Relaxed crystal structures

Ir3SBr7 (P3m1), relaxed in vdW-DF3-opt2:
{"group": "P3m1", "cell": {"a": 7.321, "c": 5.759}, "sites": [["Ir", "3d", 0.1617, 0.8383, 0], ["S", "1a", 0, 0, 0.1931], ["Br", "1b", "1/3", "2/3", 0.754], ["Br", "3d", 0.496, 0.504, 0.2352], ["Br", "3d", 0.8392, 0.1608, 0.7509]]}

SnIrBr (P213), relaxed in vdW-DF3-opt2:
{"group": "P2_13", "cell": {"a": 6.39}, "sites": [["Ir", "4a", 0.0039, 0.0039, 0.0039], ["Sn", "4a", 0.6358, 0.6358, 0.6358], ["Br", "4a", 0.3735, 0.3735, 0.3735]]}

AuIrS2 (R-3m), relaxed in vdW-DF3-opt2:
{"group": "R-3m", "cell": {"a": 3.577, "c": 20.835}, "sites": [["Au", "3a", 0, 0, 0], ["Ir", "3b", 0, 0, 0.5], ["S", "6c", 0, 0, 0.111]]}

Au3SBr (R3m), relaxed in vdW-DF3-opt2:
{"group": "R3m", "cell": {"a": 7.391, "c": 8.023}, "sites": [["Au", "9b", 0.4919, 0.5081, 0], ["S", "3a", 0, 0, 0.2046], ["Br", "3a", 0, 0, 0.8027]]}

IrSbS (Pca21), relaxed in vdW-DF3-opt2:
{"group": "Pca2_1", "cell": {"a": 6.081, "b": 6.069, "c": 6.081}, "sites": [["Ir", "4a", 0.9886, 0.2675, 0.005], ["Sb", "4a", 0.6208, 0.8661, 0.6221], ["S", "4a", 0.3815, 0.6258, 0.3828]]}

AuIrS2 (P2/c), relaxed in vdW-DF3-opt2:
{"group": "P2/n", "cell": {"a": 3.608, "b": 8.935, "c": 4.683, "beta": 87.44}, "sites": [["Au", "2b", 0, 0.5, 0.5], ["Ir", "2f", 0.75, 0.1182, 0.25], ["S", "2e", 0.25, 0.2898, 0.25], ["S", "2e", 0.25, 0.9435, 0.25]]}
